Relaxed point defects in ScCsSe2 (R3m)

Each is one defect in a periodic cell, named by the atoms that it adds and removes. Nearby atoms may have rearranged, and its site needn't be the most stable one. Unless it was free, the lattice is the bulk crystal's, which may come from another functional.

Se in place of one Sc atom (Cs12Sc11Se25, charge -3), relaxed in r2SCAN:
48
Lattice="-8.067 2.3287 -8.3286 -2.0167 -8.1506 -8.3286 -10.0837 1.1644 8.3286" pbc="T T T"
Cs -10.111 -5.91 -13.051
Se -8.423 -0.15 -10.109
Se -10.093 -3.548 -9.856
Se -4.138 -6.971 -9.777
Se -14.095 -3.46 -9.81
Se -6.056 -3.419 -9.742
Sc -16.25 -4.626 -8.387
Sc -12.105 -4.639 -8.382
Sc -4.002 -4.728 -8.338
Sc -8.107 -4.607 -8.349
Sc -10.171 -1.121 -8.337
Se -14.011 -5.805 -6.923
Se -6.062 -5.801 -6.85
Se -12.166 -2.4 -6.859
Se -16.153 -2.328 -6.858
Se -8.105 -2.297 -6.852
Se -10.065 -5.78 -6.823
Se -10.524 0.96 -6.73
Cs -7.953 -4.525 -4.194
Cs -18.135 -1.226 -4.191
Cs -14.136 -1.085 -4.161
Cs -12.159 -4.697 -4.063
Cs -3.992 -4.629 -4.118
Cs -10.13 -1.225 -4.102
Cs -12.204 2.439 -4.105
Cs -6.138 -1.189 -4.021
Cs -16.044 -4.403 -3.93
Se -9.843 -5.568 -1.662
Se -10.073 1.174 -1.559
Se -12.124 -2.304 -1.524
Se -4.141 -2.336 -1.473
Se -14.088 1.164 -1.504
Se -6.109 1.225 -1.504
Se -8.074 -2.248 -1.436
Sc -10.132 -3.503 -0.045
Sc -6.114 -3.473 0.016
Sc -12.076 0.038 -0.022
Sc -4.04 0.045 -0.014
Sc -8.094 0.061 0.006
Sc -16.08 0.021 0.074
Se -17.268 2.25 0.13
Se -12.079 -4.422 1.511
Se -14.092 -1.206 1.458
Se -10.092 -1.101 1.466
Se -6.173 -1.134 1.492
Se -15.417 2.178 1.904
Cs -12.334 0.175 4.128
Cs -8.198 0.085 4.323

Se in place of one Sc atom (Cs12Sc11Se25, charge -5), loosely relaxed in r2SCAN:
48
Lattice="-8.067 2.3287 -8.3286 -2.0167 -8.1506 -8.3286 -10.0837 1.1644 8.3286" pbc="T T T"
Cs -9.923 -6.035 -13.501
Se -8.68 -0.439 -10.308
Se -4.168 -6.973 -9.787
Se -10.118 -3.675 -9.809
Se -14.103 -3.457 -9.796
Se -6.093 -3.347 -9.702
Sc -10.193 -1.172 -8.444
Sc -16.472 -4.735 -8.29
Sc -12.128 -4.64 -8.349
Sc -8.084 -4.604 -8.333
Sc -14.192 -1.178 -8.283
Se -13.969 -5.826 -6.918
Se -16.202 -2.361 -6.877
Se -8.132 -2.211 -6.877
Se -6.044 -5.816 -6.845
Se -12.198 -2.395 -6.805
Se -10.535 0.933 -6.767
Se -10.032 -5.747 -6.739
Cs -7.785 -4.459 -4.233
Cs -18.193 -1.475 -4.22
Cs -12.205 -4.675 -4.067
Cs -3.874 -4.607 -4.068
Cs -10.131 -1.215 -4.095
Cs -14.216 -1.056 -4.132
Cs -12.133 2.449 -4.082
Cs -16.009 -4.414 -3.908
Cs -6.194 -1.189 -3.927
Se -9.758 -5.307 -1.836
Se -12.155 -2.273 -1.555
Se -4.232 -2.325 -1.459
Se -14.018 1.142 -1.514
Se -10.043 1.159 -1.513
Se -6.111 1.232 -1.46
Se -8.067 -2.184 -1.352
Se -16.967 2.678 -0.211
Sc -10.135 -3.463 -0.083
Sc -14.122 -3.531 -0.039
Sc -12.087 0.02 0.003
Sc -4.04 0.025 -0.01
Sc -8.093 0.081 0.105
Sc -16.12 0.259 0.148
Se -12.11 -4.374 1.446
Se -14.103 -1.258 1.429
Se -10.099 -1.103 1.523
Se -6.168 -1.127 1.567
Se -15.127 1.842 2.158
Cs -12.415 0.185 4.109
Cs -8.342 0.086 4.556

Se in place of one Sc atom (Cs12Sc11Se25, charge -2, atomic moments summing to 0.6 μB), relaxed in r2SCAN:
48
Lattice="-8.067 2.3287 -8.3286 -2.0167 -8.1506 -8.3286 -10.0837 1.1644 8.3286" pbc="T T T"
Cs -10.135 -5.845 -12.889
Se -8.424 -0.261 -10.097
Se -4.132 -6.954 -9.787
Se -14.066 -3.455 -9.811
Se -10.099 -3.542 -9.848
Se -6.049 -3.414 -9.759
Sc -12.081 -4.654 -8.368
Sc -8.09 -4.596 -8.351
Sc -4.017 -4.707 -8.34
Sc -16.063 -4.614 -8.33
Sc -10.238 -1.156 -8.284
Se -14.011 -5.821 -6.883
Se -6.072 -5.789 -6.851
Se -8.093 -2.253 -6.865
Se -10.061 -5.791 -6.829
Se -12.17 -2.406 -6.834
Se -16.114 -2.319 -6.835
Se -10.424 0.987 -6.764
Cs -8.028 -4.56 -4.175
Cs -18.128 -1.274 -4.213
Cs -4.016 -4.586 -4.131
Cs -10.127 -1.193 -4.103
Cs -6.133 -1.178 -4.051
Cs -14.124 -1.1 -4.13
Cs -12.165 2.423 -4.13
Cs -12.133 -4.699 -4.038
Cs -16.074 -4.473 -3.965
Se -9.863 -5.707 -1.521
Se -12.1 -2.319 -1.505
Se -4.14 -2.332 -1.468
Se -14.064 1.19 -1.5
Se -10.072 1.169 -1.532
Se -6.107 1.217 -1.494
Se -8.095 -2.298 -1.443
Se -17.344 2.417 -0.212
Sc -10.149 -3.476 0.033
Sc -6.108 -3.446 0.023
Sc -12.087 0.017 -0.017
Sc -8.083 0.048 -0.003
Sc -4.019 0.046 -0.022
Sc -16.101 0.083 0.006
Se -14.123 -1.151 1.435
Se -12.101 -4.44 1.511
Se -10.085 -1.111 1.487
Se -6.142 -1.133 1.493
Se -15.611 2.236 1.798
Cs -12.316 0.136 4.148
Cs -8.187 0.039 4.291

Se in place of one Sc atom (Cs12Sc11Se25, charge -4, atomic moments summing to 0.6 μB), loosely relaxed in r2SCAN:
48
Lattice="-8.067 2.3287 -8.3286 -2.0167 -8.1506 -8.3286 -10.0837 1.1644 8.3286" pbc="T T T"
Cs -10.002 -5.943 -13.089
Se -8.412 -0.323 -10.144
Se -4.143 -6.972 -9.803
Se -10.111 -3.606 -9.847
Se -14.119 -3.463 -9.813
Se -6.087 -3.374 -9.729
Sc -4.036 -4.71 -8.361
Sc -12.131 -4.643 -8.382
Sc -8.083 -4.617 -8.372
Sc -10.143 -1.125 -8.414
Sc -16.417 -4.69 -8.305
Se -14.007 -5.819 -6.928
Se -6.065 -5.818 -6.858
Se -16.186 -2.343 -6.872
Se -8.131 -2.256 -6.879
Se -10.057 -5.759 -6.811
Se -12.169 -2.394 -6.848
Se -10.451 0.98 -6.757
Cs -7.891 -4.515 -4.231
Cs -18.175 -1.343 -4.212
Cs -12.202 -4.672 -4.091
Cs -3.963 -4.63 -4.119
Cs -10.14 -1.217 -4.116
Cs -14.195 -1.075 -4.146
Cs -12.167 2.433 -4.108
Cs -6.159 -1.276 -3.962
Cs -16.019 -4.405 -3.922
Se -9.84 -5.445 -1.785
Se -10.069 1.163 -1.554
Se -12.151 -2.289 -1.543
Se -4.159 -2.338 -1.474
Se -14.098 1.171 -1.511
Se -6.101 1.202 -1.502
Se -8.08 -2.237 -1.39
Sc -10.157 -3.501 -0.068
Sc -6.107 -3.509 0.021
Sc -12.109 0.024 -0.016
Sc -4.004 0.022 -0.016
Sc -8.097 0.068 0.034
Sc -16.19 0.223 0.085
Se -16.991 2.736 0.194
Se -14.127 -1.228 1.412
Se -12.118 -4.405 1.479
Se -10.105 -1.107 1.474
Se -6.162 -1.139 1.503
Se -15.238 1.894 2.095
Cs -12.341 0.13 4.15
Cs -8.262 0.094 4.378

Cs in place of one Se atom (Cs13Sc12Se23, charge +3), relaxed in r2SCAN:
48
Lattice="-8.067 2.3287 -8.3286 -2.0167 -8.1506 -8.3286 -10.0837 1.1644 8.3286" pbc="T T T"
Cs -10.101 -5.803 -12.456
Se -14.302 -3.392 -9.925
Se -8.074 -0.031 -9.754
Se -4.066 -6.975 -9.75
Se -10.075 -3.604 -9.674
Sc -12.468 -4.451 -8.623
Sc -7.668 -4.416 -8.618
Sc -16.222 -4.641 -8.287
Sc -14.103 -1.152 -8.298
Sc -10.084 -1.166 -8.334
Se -13.998 -5.754 -6.86
Se -6.12 -5.758 -6.888
Se -12.093 -2.435 -6.889
Se -8.044 -2.414 -6.89
Cs -10.165 -5.869 -6.761
Se -16.122 -2.325 -6.847
Se -10.12 1.143 -6.849
Cs -14.023 -1.061 -4.206
Cs -10.093 -1.128 -4.164
Cs -12.082 2.347 -4.168
Cs -16.178 -4.653 -4.136
Cs -8.044 -4.622 -4.117
Cs -4 -4.618 -4.135
Cs -18.197 -1.145 -4.134
Cs -6.026 -1.12 -4.135
Cs -12.27 -4.524 -3.886
Se -8.075 -2.536 -1.594
Se -15.897 -2.196 -1.611
Se -10.116 -5.834 -1.467
Se -12.043 -2.281 -1.409
Se -4.049 -2.335 -1.437
Se -14.05 1.197 -1.418
Se -9.996 1.221 -1.372
Se -6.146 1.231 -1.347
Sc -8.079 -0.413 -0.303
Sc -10.123 -3.561 0.045
Sc -14.023 -3.452 0.037
Sc -12.066 0.033 0.046
Sc -4.044 0.015 -0.006
Sc -0.061 -0.023 0.013
Sc -16.062 0.076 0.027
Se -6.145 -1.101 1.434
Se -12.1 -4.676 1.494
Se -14.07 -1.137 1.496
Se -9.964 -1.104 1.462
Se -16.143 2.332 1.489
Cs -12.098 0.041 4.233
Cs -8.072 -0.137 4.446

Sc in place of one Se atom (Cs12Sc13Se23, charge +1, atomic moments summing to 1.3 μB), loosely relaxed in r2SCAN:
48
Lattice="-8.067 2.3287 -8.3286 -2.0167 -8.1506 -8.3286 -10.0837 1.1644 8.3286" pbc="T T T"
Cs -10.099 -5.834 -12.441
Se -4.045 -7.045 -9.754
Se -14.229 -3.448 -9.827
Se -8.038 -0.015 -9.82
Se -10.071 -3.628 -9.591
Sc -7.703 -4.785 -8.555
Sc -12.438 -4.795 -8.512
Sc -10.06 -1.071 -8.393
Sc -16.225 -4.675 -8.325
Sc -8.062 2.316 -8.32
Sc -10.073 -4.049 -6.876
Se -8.04 -2.37 -6.87
Se -14.182 -5.881 -6.849
Se -5.992 -5.876 -6.843
Se -16.124 -2.353 -6.843
Se -12.093 -2.361 -6.843
Se -10.064 1.129 -6.838
Cs -16.155 -4.668 -4.154
Cs -14.09 -1.1 -4.166
Cs -7.941 -4.686 -4.06
Cs -3.997 -4.695 -4.097
Cs -18.156 -1.164 -4.113
Cs -10.094 -1.187 -4.083
Cs -6.052 -1.205 -4.142
Cs -12.128 2.314 -4.144
Cs -12.338 -4.647 -3.989
Se -15.958 -2.291 -1.556
Se -10.11 -5.816 -1.465
Se -8.066 -2.359 -1.478
Se -4.038 -2.379 -1.466
Se -10.098 1.081 -1.484
Se -6.041 1.066 -1.486
Se -14.122 1.171 -1.494
Se -12.073 -2.357 -1.446
Sc -14.042 -3.527 0.016
Sc -10.078 -3.51 0.025
Sc -6.103 -3.496 -0.008
Sc -8.08 -0.087 -0.045
Sc -4.012 -0.058 0.018
Sc -16.081 0.001 -0.046
Sc -12.136 -0.049 0.006
Se -12.066 -4.692 1.495
Se -14.117 -1.209 1.478
Se -10.073 -1.157 1.482
Se -6.073 -1.15 1.473
Se -16.147 2.282 1.48
Cs -8.096 0.159 4.136
Cs -12.123 -0.005 4.204

Sc in place of one Se atom (Cs12Sc13Se23, charge +3), relaxed in r2SCAN:
48
Lattice="-8.067 2.3287 -8.3286 -2.0167 -8.1506 -8.3286 -10.0837 1.1644 8.3286" pbc="T T T"
Cs -10.159 -5.799 -12.448
Se -9.974 -3.209 -10.202
Se -14.443 -3.433 -9.939
Se -4.094 -7.017 -9.751
Se -7.993 0.001 -9.796
Se -8.294 -6.773 -9.377
Sc -10.058 -1.119 -8.488
Sc -16.403 -4.687 -8.31
Sc -12.986 -4.637 -8.259
Sc -7.213 -4.617 -8.347
Sc -8.127 2.291 -8.315
Sc -10.091 -4.676 -8.215
Se -11.912 -2.611 -6.998
Se -8.196 -2.589 -6.997
Se -16.075 -2.401 -6.872
Se -10.091 1.06 -6.845
Se -6.16 1.084 -6.83
Se -5.786 -5.945 -6.702
Cs -8.24 -4.765 -4.234
Cs -13.915 -1.185 -4.243
Cs -10.034 -1.184 -4.186
Cs -17.903 -1.078 -4.206
Cs -6.075 -1.14 -4.161
Cs -4.163 -4.525 -4.11
Cs -16.38 -4.679 -4.017
Cs -12.28 -4.681 -4.004
Cs -11.984 2.235 -4.015
Se -8.062 -2.447 -1.557
Se -15.74 -2.237 -1.598
Se -10.189 -5.834 -1.478
Se -11.957 -2.287 -1.448
Se -4.115 -2.289 -1.426
Se -14.056 1.155 -1.449
Se -9.877 1.404 -1.039
Sc -16.06 0.02 -0.054
Sc -10.08 -3.573 0.037
Sc -13.846 -3.507 0.025
Sc -6.083 -3.536 -0.041
Sc -8.07 -0.376 -0.043
Sc -3.994 -0.057 0.098
Sc -12.129 -0.031 0.11
Se -12.005 -4.694 1.536
Se -14.118 -1.203 1.472
Se -10.041 -1.174 1.499
Se -6.069 -1.223 1.501
Se -12.43 2.2 1.681
Cs -12.111 -0.115 4.292
Cs -8.043 0.004 4.278

Sc in place of one Se atom (Cs12Sc13Se23, charge +5), loosely relaxed in r2SCAN:
48
Lattice="-8.067 2.3287 -8.3286 -2.0167 -8.1506 -8.3286 -10.0837 1.1644 8.3286" pbc="T T T"
Cs -10.075 -5.846 -12.466
Se -14.313 -3.416 -9.922
Se -8.031 -0.057 -9.779
Se -4.071 -7.021 -9.735
Se -10.075 -3.785 -9.499
Sc -7.477 -4.703 -8.661
Sc -12.663 -4.747 -8.63
Sc -10.074 -0.863 -8.416
Sc -16.267 -4.659 -8.289
Sc -10.064 -3.799 -7.051
Se -14.079 -5.837 -6.824
Se -6.06 -5.817 -6.842
Se -12.111 -2.478 -6.844
Se -8.032 -2.453 -6.85
Se -16.108 -2.356 -6.843
Se -10.106 1.15 -6.819
Cs -16.164 -4.7 -4.152
Cs -14.034 -1.1 -4.176
Cs -12.118 2.311 -4.175
Cs -8.16 -4.773 -4.095
Cs -3.986 -4.678 -4.127
Cs -18.166 -1.2 -4.123
Cs -6.023 -1.176 -4.124
Cs -10.109 -1.081 -4.047
Cs -12.257 -4.675 -3.913
Se -8.104 -2.461 -1.564
Se -15.867 -2.249 -1.604
Se -14.042 1.188 -1.461
Se -10.127 -5.857 -1.446
Se -4.068 -2.382 -1.441
Se -12.041 -2.345 -1.434
Se -10.032 1.136 -1.386
Se -6.112 1.146 -1.374
Sc -8.095 -0.335 -0.14
Sc -15.944 0.086 -0.053
Sc -13.964 -3.503 0.03
Sc -6.183 -3.465 -0.023
Sc -12.093 -0.071 0.046
Sc -4.054 -0.024 0.009
Sc -0.019 0.003 0.01
Sc -10.118 -3.559 0.06
Se -6.117 -1.179 1.447
Se -12.077 -4.712 1.514
Se -14.108 -1.184 1.487
Se -10.019 -1.166 1.486
Se -16.15 2.271 1.476
Cs -12.107 -0.016 4.217
Cs -8.093 -0.048 4.265

Sc in place of one Se atom (Cs12Sc13Se23, charge -1), loosely relaxed in r2SCAN:
48
Lattice="-8.067 2.3287 -8.3286 -2.0167 -8.1506 -8.3286 -10.0837 1.1644 8.3286" pbc="T T T"
Cs -10.1 -5.816 -12.414
Se -14.222 -3.461 -9.868
Se -4.051 -7.033 -9.769
Se -8.048 0.014 -9.842
Se -10.07 -3.642 -9.605
Sc -12.445 -4.802 -8.488
Sc -7.705 -4.722 -8.531
Sc -10.054 -1.059 -8.387
Sc -16.217 -4.7 -8.328
Sc -8.057 2.31 -8.331
Sc -10.091 -3.968 -6.93
Se -7.997 -2.404 -6.879
Se -14.194 -5.884 -6.821
Se -5.971 -5.878 -6.838
Se -12.143 -2.39 -6.834
Se -16.136 -2.347 -6.825
Se -10.065 1.125 -6.825
Cs -14.079 -1.108 -4.159
Cs -16.166 -4.674 -4.144
Cs -8.006 -4.716 -4.09
Cs -3.974 -4.686 -4.077
Cs -18.167 -1.165 -4.103
Cs -10.101 -1.151 -4.091
Cs -6.069 -1.196 -4.132
Cs -12.11 2.299 -4.13
Cs -12.291 -4.662 -4.002
Se -15.96 -2.297 -1.584
Se -10.111 -5.836 -1.486
Se -12.07 -2.356 -1.472
Se -4.033 -2.359 -1.501
Se -8.083 -2.342 -1.479
Se -10.094 1.065 -1.496
Se -6.044 1.092 -1.481
Se -14.111 1.169 -1.502
Sc -14.036 -3.494 0.02
Sc -10.079 -3.514 0.017
Sc -6.072 -3.514 -0.012
Sc -8.074 -0.09 -0.028
Sc -16.104 -0.024 -0.039
Sc -12.147 -0.037 0.005
Sc -4.044 -0.041 0.012
Se -12.073 -4.696 1.509
Se -14.104 -1.205 1.508
Se -10.047 -1.184 1.494
Se -6.077 -1.158 1.484
Se -16.153 2.29 1.498
Cs -12.106 -0.004 4.206
Cs -8.074 0.093 4.161

Sc in place of one Se atom (Cs12Sc13Se23, charge +2, atomic moments summing to 1.7 μB), relaxed in r2SCAN:
48
Lattice="-8.067 2.3287 -8.3286 -2.0167 -8.1506 -8.3286 -10.0837 1.1644 8.3286" pbc="T T T"
Cs -10.09 -5.84 -12.435
Se -14.26 -3.431 -9.863
Se -4.052 -7.033 -9.758
Se -8.027 -0.023 -9.813
Se -10.067 -3.644 -9.607
Sc -7.662 -4.738 -8.555
Sc -12.485 -4.742 -8.524
Sc -10.057 -1.038 -8.407
Sc -16.237 -4.673 -8.314
Sc -8.075 2.315 -8.327
Sc -10.076 -3.927 -6.949
Se -8.006 -2.357 -6.865
Se -14.169 -5.871 -6.844
Se -5.995 -5.871 -6.84
Se -16.126 -2.355 -6.843
Se -12.139 -2.362 -6.842
Se -10.076 1.13 -6.841
Cs -14.097 -1.096 -4.158
Cs -16.177 -4.678 -4.138
Cs -8.017 -4.741 -4.096
Cs -3.989 -4.682 -4.095
Cs -18.165 -1.177 -4.101
Cs -6.029 -1.186 -4.137
Cs -10.098 -1.118 -4.067
Cs -12.104 2.307 -4.143
Cs -12.294 -4.672 -3.974
Se -15.945 -2.27 -1.56
Se -10.115 -5.83 -1.465
Se -8.08 -2.423 -1.523
Se -4.049 -2.374 -1.458
Se -14.093 1.178 -1.485
Se -12.064 -2.354 -1.442
Se -10.05 1.098 -1.418
Se -6.084 1.085 -1.427
Sc -8.076 -0.259 -0.107
Sc -14.03 -3.514 0.019
Sc -10.106 -3.547 0.04
Sc -6.107 -3.509 -0.01
Sc -16.04 0.025 -0.045
Sc -12.117 -0.045 0.02
Sc -4.022 -0.042 0.007
Se -12.078 -4.702 1.502
Se -14.103 -1.201 1.481
Se -10.046 -1.176 1.48
Se -6.086 -1.162 1.463
Se -16.15 2.285 1.476
Cs -12.12 -0.015 4.209
Cs -8.097 0.098 4.168

Sc in place of one Se atom (Cs12Sc13Se23, charge +4, atomic moments summing to 0.8 μB), relaxed in r2SCAN:
48
Lattice="-8.067 2.3287 -8.3286 -2.0167 -8.1506 -8.3286 -10.0837 1.1644 8.3286" pbc="T T T"
Cs -10.172 -5.809 -12.455
Se -9.944 -3.166 -10.265
Se -14.469 -3.43 -9.94
Se -7.984 -0.009 -9.79
Se -4.102 -7.025 -9.74
Se -8.328 -6.704 -9.307
Sc -10.048 -1.099 -8.515
Sc -16.455 -4.68 -8.297
Sc -10.092 -4.619 -8.314
Sc -7.121 -4.608 -8.345
Sc -8.132 2.289 -8.316
Sc -13.086 -4.638 -8.244
Se -11.862 -2.71 -7.024
Se -8.231 -2.674 -7.019
Se -16.063 -2.404 -6.872
Se -10.097 1.038 -6.844
Se -6.184 1.062 -6.828
Se -5.749 -5.953 -6.698
Cs -13.89 -1.189 -4.262
Cs -8.247 -4.775 -4.227
Cs -10.021 -1.21 -4.2
Cs -17.849 -1.063 -4.224
Cs -6.069 -1.149 -4.163
Cs -4.173 -4.528 -4.109
Cs -16.406 -4.673 -4.006
Cs -12.302 -4.694 -3.985
Cs -11.977 2.23 -4.013
Se -8.068 -2.414 -1.56
Se -15.702 -2.24 -1.609
Se -10.206 -5.828 -1.477
Se -11.939 -2.273 -1.441
Se -4.115 -2.302 -1.411
Se -14.054 1.165 -1.446
Se -9.862 1.478 -0.976
Sc -6.128 -3.514 -0.06
Sc -16.029 0.031 -0.073
Sc -10.072 -3.57 0.037
Sc -13.805 -3.519 0.028
Sc -8.074 -0.371 -0.009
Sc -3.976 -0.069 0.115
Sc -12.158 -0.045 0.129
Se -11.982 -4.699 1.54
Se -14.127 -1.212 1.476
Se -10.05 -1.158 1.495
Se -6.069 -1.226 1.499
Se -12.484 2.196 1.696
Cs -12.106 -0.126 4.297
Cs -8.043 0.007 4.282

Sc in place of one Cs atom (Cs11Sc13Se24, charge +2), loosely relaxed in r2SCAN:
48
Lattice="-8.067 2.3287 -8.3286 -2.0167 -8.1506 -8.3286 -10.0837 1.1644 8.3286" pbc="T T T"
Se -4.031 -6.994 -9.883
Sc -10.085 -5.826 -9.869
Se -14.151 -3.475 -9.871
Se -5.985 -3.47 -9.875
Se -10.081 -3.38 -9.884
Se -8.06 -0.009 -9.888
Sc -16.213 -4.658 -8.393
Sc -10.052 -1.025 -8.38
Sc -7.728 -4.467 -8.252
Sc -12.422 -4.502 -8.221
Se -10.067 -5.832 -7.241
Se -14.179 -5.86 -6.872
Se -5.987 -5.855 -6.912
Se -16.123 -2.341 -6.943
Se -12.084 -2.289 -6.885
Se -8.048 -2.272 -6.905
Se -10.036 1.185 -6.901
Cs -8.104 -4.662 -4.225
Cs -4.001 -4.706 -4.23
Cs -16.263 -4.611 -4.24
Cs -12.124 -4.634 -4.184
Cs -18.188 -1.24 -4.231
Cs -14.139 -1.145 -4.185
Cs -10.033 -1.073 -4.205
Cs -6.08 -1.102 -4.233
Cs -12.012 2.352 -4.203
Se -10.085 -5.829 -1.566
Se -14.096 1.166 -1.554
Se -8.061 -2.385 -1.548
Se -12.076 -2.32 -1.546
Se -4.025 -2.339 -1.526
Se -10.189 1.093 -1.524
Se -5.943 1.091 -1.549
Sc -12.078 -6.975 -0.056
Sc -10.12 -3.562 -0.061
Sc -14.029 -3.514 -0.086
Sc -6.058 -3.498 -0.061
Sc -3.898 -0.06 -0.052
Sc -16.111 0.081 -0.09
Sc -12.236 -0.072 -0.023
Sc -8.09 -0.377 0.11
Se -12.086 -4.694 1.393
Se -14.137 -1.192 1.421
Se -5.996 -1.188 1.443
Se -16.146 2.331 1.389
Se -10.14 -1.221 1.459
Cs -8.087 0.031 4.132
Cs -12.147 -0.003 4.159

Sc in place of one Cs atom (Cs11Sc13Se24, charge +1, atomic moments summing to 0.8 μB), loosely relaxed in r2SCAN:
48
Lattice="-8.067 2.3287 -8.3286 -2.0167 -8.1506 -8.3286 -10.0837 1.1644 8.3286" pbc="T T T"
Se -4.016 -6.993 -9.887
Se -14.152 -3.486 -9.868
Se -5.995 -3.474 -9.876
Se -10.126 -3.31 -9.896
Se -8.054 0.002 -9.896
Sc -10.009 -5.784 -9.847
Sc -16.21 -4.659 -8.394
Sc -10.043 -1.047 -8.378
Sc -7.846 -4.533 -8.299
Sc -12.382 -4.52 -8.232
Se -10.107 -5.852 -7.163
Se -14.184 -5.853 -6.875
Se -5.978 -5.853 -6.91
Se -16.125 -2.341 -6.94
Se -12.089 -2.285 -6.884
Se -8.04 -2.268 -6.903
Se -10.027 1.189 -6.9
Cs -8.098 -4.657 -4.244
Cs -4.01 -4.692 -4.235
Cs -16.261 -4.613 -4.229
Cs -12.117 -4.64 -4.187
Cs -18.192 -1.238 -4.221
Cs -14.137 -1.145 -4.179
Cs -10.028 -1.066 -4.209
Cs -6.081 -1.107 -4.241
Cs -12.002 2.353 -4.206
Se -10.084 -5.828 -1.571
Se -5.904 1.016 -1.569
Se -14.094 1.168 -1.552
Se -8.071 -2.382 -1.545
Se -12.075 -2.323 -1.547
Se -4.027 -2.345 -1.514
Se -10.162 1.11 -1.509
Sc -12.083 -6.98 -0.052
Sc -10.122 -3.561 -0.063
Sc -14.065 -3.513 -0.081
Sc -6.055 -3.497 -0.063
Sc -16.129 0.055 -0.086
Sc -12.21 -0.061 -0.033
Sc -3.912 -0.043 -0.049
Sc -8.085 -0.332 0.097
Se -12.085 -4.691 1.389
Se -14.132 -1.187 1.41
Se -5.997 -1.195 1.449
Se -16.139 2.331 1.388
Se -10.13 -1.231 1.454
Cs -8.087 0.035 4.129
Cs -12.149 -0.004 4.169

One Cs vacancy (Cs23Sc24Se48, charge -1), relaxed in r2SCAN:
95
Lattice="-4.0335 11.6436 8.3286 12.1004 2.3287 -8.3286 -6.0502 12.808 -8.3286" pbc="T T T"
Cs 4.117 11.786 -12.46
Cs 2.206 15.13 -12.462
Cs 4.132 18.475 -12.461
Se 8.065 6.992 -9.81
Se 2.038 10.486 -9.812
Se 6.053 10.486 -9.786
Se 0.034 13.975 -9.821
Se 4.061 13.98 -9.753
Se 2.031 17.456 -9.793
Se 4.048 20.928 -9.822
Sc 10.099 5.809 -8.355
Sc -2.015 12.801 -8.359
Sc 4.037 9.321 -8.333
Sc 8.068 9.316 -8.33
Sc -6.044 12.802 -8.319
Sc 2.039 12.82 -8.331
Sc 6.049 12.823 -8.307
Sc 0.007 16.295 -8.344
Sc 4.051 16.29 -8.317
Sc 2.027 19.79 -8.342
Se 8.075 4.652 -6.879
Se 2.016 8.149 -6.862
Se 6.051 8.141 -6.857
Se -4.027 11.639 -6.918
Se -0.009 11.642 -6.869
Se -6.042 15.127 -6.911
Se -2.015 15.13 -6.88
Se -4.032 18.614 -6.864
Se 0.004 18.627 -6.863
Se -2.002 22.129 -6.863
Se 2.023 22.122 -6.879
Se 0.011 25.611 -6.912
Se 4.029 11.63 -6.835
Se 8.07 11.626 -6.831
Se 2.007 15.14 -6.841
Se 6.051 15.135 -6.804
Se 4.025 18.635 -6.84
Cs 4.075 2.333 -4.127
Cs 2.029 5.83 -4.13
Cs 6.086 5.803 -4.13
Cs -2.032 5.853 -4.135
Cs -0.016 9.322 -4.134
Cs 4.032 9.298 -4.129
Cs 8.085 9.274 -4.128
Cs -4.118 9.464 -4.134
Cs -2.194 12.805 -4.134
Cs 1.982 12.805 -4.133
Cs 6.046 12.795 -4.122
Cs -4.117 16.16 -4.131
Cs -0.035 16.302 -4.128
Cs 4.017 16.31 -4.123
Cs -6.04 19.767 -4.139
Cs -2.022 19.798 -4.133
Cs 2 19.823 -4.128
Cs -4.002 23.292 -4.138
Se 2.031 1.163 -1.507
Se 0.002 4.674 -1.496
Se 4.042 4.664 -1.483
Se 6.05 8.136 -1.482
Se -2.029 8.164 -1.472
Se 2.013 8.152 -1.472
Se -0.018 11.647 -1.472
Se 4.02 11.632 -1.496
Se 8.074 11.63 -1.508
Se -2.022 15.129 -1.458
Se 2.01 15.135 -1.482
Se 6.053 15.134 -1.504
Se -4.031 18.609 -1.484
Se -0.001 18.63 -1.475
Se -6.027 22.108 -1.506
Se -4.052 11.653 -1.419
Se -6.044 15.106 -1.427
Sc 2.013 3.481 -0.027
Sc -0.006 6.988 -0.004
Sc 4.034 6.985 -0.004
Sc -2.041 10.494 0.01
Sc 2.014 10.484 -0.003
Sc 6.059 10.486 -0.027
Sc -4.048 13.965 0.021
Sc -0.002 13.972 -0.002
Sc 4.05 13.966 -0.027
Sc -6.051 17.439 -0.004
Sc -2.022 17.46 -0.006
Sc 2.02 17.464 -0.014
Sc -8.062 20.96 -0.03
Sc -4.028 20.957 -0.015
Se -2.01 5.801 1.466
Se 0.006 9.311 1.474
Se -2.001 12.814 1.496
Se 2.037 12.813 1.467
Se -4.025 16.312 1.492
Se 0.007 16.304 1.471
Se -6.053 19.8 1.456
Cs -2.008 10.475 4.198
Cs -4.025 13.982 4.206
